Relaxed surfaces of Co3Ni8 (C2/m)

Miller indices refer to the conventional cell with roughly a = 7.9 Å, b = 3.5 Å, c = 8.9 Å, beta = 105.0°. A slab's termination, or an adsorbate's site, needn't be the most stable one. Unless it was free, the lattice is the bulk crystal's, which may come from another functional.

A (113) slab (18 Co and 48 Ni atoms, net moment 69.5 μB), relaxed in r2SCAN:
66
Lattice="4.2973 0 0 -2.0985 13.4494 0 0 0 24.0957" pbc="T T F"
Ni -0.12 2.465 7.034
Ni 2.046 3.672 7.036
Ni 2.054 6.136 7.039
Ni 4.188 0.004 7.058
Ni 2.041 1.247 7.053
Co -0.104 4.917 7.056
Co -0.097 7.351 7.066
Ni 2.07 8.578 7.055
Co -0.071 9.796 7.08
Ni 2.087 11.025 7.053
Ni -0.061 12.244 7.06
Ni 2.765 0.024 9.034
Ni 0.629 1.252 9.041
Co 2.776 2.478 9.017
Ni 0.646 3.69 9.029
Co 2.799 4.909 9.011
Ni 0.664 6.123 9.027
Co 2.825 7.343 9.001
Ni 0.676 8.553 9.027
Ni -1.471 9.792 9.036
Ni 0.683 11.012 9.035
Ni -1.479 12.25 9.046
Co 1.375 0.017 11.041
Ni 3.54 1.236 11.045
Co 1.409 2.454 11.035
Ni 3.57 3.673 11.034
Co 1.437 4.89 11.034
Ni -0.718 6.111 11.028
Ni 1.445 7.339 11.05
Ni -0.716 8.561 11.034
Ni -0.741 11.018 11.038
Ni 1.414 9.798 11.057
Ni 1.418 12.251 11.058
Ni 2.18 3.653 13.038
Ni 2.184 6.106 13.039
Ni 2.153 8.564 13.046
Co 4.288 0 13.061
Ni 2.156 1.218 13.051
Co 0.024 2.437 13.055
Ni 0.042 4.885 13.058
Ni 0.017 7.343 13.061
Ni 0.019 9.792 13.068
Co 2.161 11.014 13.062
Ni 0.028 12.23 13.061
Ni 0.78 3.653 15.05
Ni 0.77 1.202 15.055
Ni 2.932 2.43 15.061
Ni 2.915 4.892 15.061
Ni 0.771 6.111 15.06
Ni 2.922 7.351 15.069
Co 0.773 8.561 15.094
Ni -1.363 9.781 15.069
Co 0.8 10.994 15.085
Ni -1.345 12.213 15.067
Co 0.822 13.425 15.079
Ni 3.656 1.207 17.043
Ni 1.509 2.45 17.038
Ni 3.659 3.66 17.036
Ni 1.511 4.878 17.043
Co -0.629 6.107 17.015
Ni 1.528 7.325 17.041
Co -0.602 8.552 17.029
Co -0.595 10.986 17.04
Ni 1.544 9.768 17.057
Ni 1.552 12.231 17.06
Ni -0.579 13.438 17.062

A (31-2) slab (18 Co and 48 Ni atoms, net moment 69.8 μB), relaxed in r2SCAN:
66
Lattice="6.5208 0 0 -0.3301 8.8685 0 0 0 24.1128" pbc="T T F"
Ni 5.106 0.255 7.044
Ni 0.088 7.489 7.037
Co 0.931 1.041 7.088
Ni 3.291 1.859 7.075
Ni 5.629 2.666 7.07
Ni 1.453 3.466 7.086
Ni 3.786 4.276 7.065
Ni 6.116 5.066 7.053
Ni 1.928 5.879 7.056
Co 4.269 6.691 7.066
Co 2.424 8.295 7.069
Ni 2.345 0.801 9.042
Co 4.702 1.603 9.034
Ni 0.998 4.844 9.048
Ni 3.327 5.639 9.022
Ni 5.678 6.462 9.029
Co 1.491 7.264 9.004
Ni 3.839 8.073 9.029
Co 6.182 8.862 9.013
Ni 0.511 2.404 9.061
Ni 2.86 3.226 9.067
Ni 5.195 4.026 9.061
Ni 4.751 5.421 11.035
Ni 0.564 6.214 11.033
Ni 2.91 7.038 11.029
Co 5.253 7.839 11.028
Ni 1.076 8.64 11.034
Co 3.756 0.581 11.051
Ni 6.098 1.38 11.058
Co 1.929 2.191 11.07
Ni 4.267 2.983 11.074
Ni 0.093 3.808 11.075
Ni 2.427 4.597 11.066
Ni 1.985 5.996 13.046
Ni 4.319 6.786 13.038
Ni 0.145 7.611 13.039
Co 2.483 8.403 13.043
Ni 5.164 0.345 13.055
Co 0.986 1.144 13.062
Ni 3.336 1.954 13.079
Co 5.68 2.755 13.084
Ni 1.501 3.556 13.084
Ni 3.848 4.38 13.08
Ni 6.181 5.173 13.078
Ni 1.551 7.368 15.046
Co 0.04 0.123 15.079
Ni 2.396 0.924 15.071
Co 4.75 1.732 15.1
Ni 0.573 2.521 15.084
Co 2.92 3.33 15.109
Ni 5.255 4.132 15.084
Ni 1.084 4.955 15.091
Ni 3.414 5.75 15.065
Ni 5.738 6.568 15.052
Ni 3.9 8.19 15.052
Co 3.81 0.685 17.024
Co 1.987 2.299 17.044
Co 0.143 3.903 17.047
Ni 0.626 6.318 17.048
Ni 2.959 7.127 17.027
Ni 5.303 7.928 17.043
Ni 1.121 8.735 17.037
Ni 6.157 1.471 17.069
Ni 4.323 3.105 17.075
Ni 2.483 4.715 17.057
Ni 4.817 5.528 17.06

A (112) slab (15 Co and 40 Ni atoms, net moment 58.4 μB), relaxed in r2SCAN with the first 19 atoms held:
55
Lattice="4.2973 0 0 0.7994 11.178 0 0 0 25.8928" pbc="T T F"
Ni 4.312 7.226 10.968
Ni 2.184 6.003 11.186
Ni 4.34 4.806 11.417
Ni 2.177 3.591 11.621
Co 4.327 2.396 11.851
Ni 2.162 1.197 12.067
Co 0 0 12.287
Ni 2.935 9.981 12.507
Co 0.77 8.782 12.723
Ni 2.92 7.587 12.953
Ni 0.756 6.372 13.158
Ni 2.913 5.175 13.389
Ni 0.785 3.952 13.606
Ni 2.941 2.754 13.837
Ni 0.778 1.54 14.042
Co 2.928 0.344 14.271
Ni 1.562 10.323 14.488
Co 3.697 9.126 14.708
Ni 1.535 7.929 14.927
Co 2.836 6.437 7.148
Ni 0.655 5.275 7.303
Co 2.787 4.088 7.521
Ni 0.64 2.895 7.696
Co 2.78 1.702 7.932
Ni 0.635 0.492 8.128
Ni 3.566 10.473 8.338
Ni 1.419 9.288 8.553
Ni 3.566 8.084 8.745
Ni 1.403 6.89 8.968
Ni 3.581 5.655 9.228
Co 1.422 4.452 9.417
Ni 3.556 3.24 9.66
Co 1.393 2.048 9.856
Ni 3.535 0.848 10.087
Co 2.169 10.827 10.285
Ni 4.322 9.626 10.532
Ni 2.163 8.416 10.736
Co 3.66 6.74 15.186
Ni 1.509 5.546 15.375
Ni 3.656 4.328 15.591
Ni 1.506 3.125 15.807
Ni 3.672 1.904 16.013
Ni 1.528 0.701 16.238
Ni 4.464 10.667 16.445
Co 2.316 9.458 16.676
Ni 4.486 8.241 16.925
Co 2.304 7.039 17.152
Ni 4.414 5.862 17.348
Co 2.258 4.653 17.521
Ni 4.401 3.457 17.761
Ni 2.249 2.254 17.964
Ni 0.11 1.067 18.185
Ni 3.063 11.037 18.403
Ni 0.915 9.841 18.597
Ni 3.068 8.681 18.759

A (010) slab (18 Co and 48 Ni atoms, net moment 70.4 μB), relaxed in r2SCAN:
66
Lattice="7.8639 0 0 -2.1852 8.5266 0 0 0 22.6901" pbc="T T F"
Co 0 0 7.02
Co 3.176 1.542 7.014
Co 2.502 6.985 7.014
Ni 5.519 0.778 7.057
Ni 0.837 2.325 7.063
Ni 6.357 3.103 7.07
Ni 4.01 3.867 7.065
Ni 1.669 4.66 7.065
Ni -0.679 5.424 7.07
Ni 4.842 6.202 7.063
Ni 0.16 7.748 7.057
Co 3.932 0 8.736
Ni 1.591 0.769 8.729
Co 7.116 1.55 8.699
Ni 4.771 2.31 8.737
Ni 2.443 3.101 8.723
Ni 0.085 3.867 8.731
Ni 5.594 4.66 8.731
Ni 3.235 5.426 8.723
Ni 0.907 6.216 8.737
Co -1.437 6.976 8.699
Ni 4.087 7.757 8.729
Co 0 0 10.479
Ni 5.533 0.772 10.478
Co 3.193 1.539 10.473
Ni 0.847 2.309 10.478
Ni 6.376 3.098 10.476
Ni 4.016 3.865 10.483
Ni 1.663 4.661 10.483
Ni -0.698 5.429 10.476
Ni 4.832 6.218 10.478
Co 2.486 6.987 10.473
Ni 0.146 7.754 10.478
Co 3.932 0 12.211
Ni 1.601 0.772 12.212
Co 7.125 1.539 12.217
Ni 4.779 2.309 12.212
Ni 2.444 3.098 12.214
Ni 0.084 3.865 12.207
Ni 5.595 4.661 12.207
Ni 3.234 5.429 12.214
Ni 0.9 6.218 12.212
Co -1.446 6.987 12.217
Ni 4.077 7.754 12.212
Co 0 0 13.954
Ni 5.523 0.769 13.961
Co 3.184 1.55 13.991
Ni 0.839 2.31 13.954
Ni 6.375 3.101 13.967
Ni 4.017 3.867 13.959
Ni 1.662 4.66 13.959
Ni -0.696 5.426 13.967
Ni 4.839 6.216 13.954
Co 2.495 6.976 13.991
Ni 0.155 7.757 13.961
Ni 1.587 0.778 15.633
Ni 4.769 2.325 15.627
Ni 2.426 3.103 15.62
Ni 0.078 3.867 15.625
Ni 5.601 4.66 15.625
Ni 3.253 5.424 15.62
Ni 0.91 6.202 15.627
Ni 4.092 7.748 15.633
Co 3.932 0 15.67
Co 7.108 1.542 15.676
Co -1.43 6.985 15.676
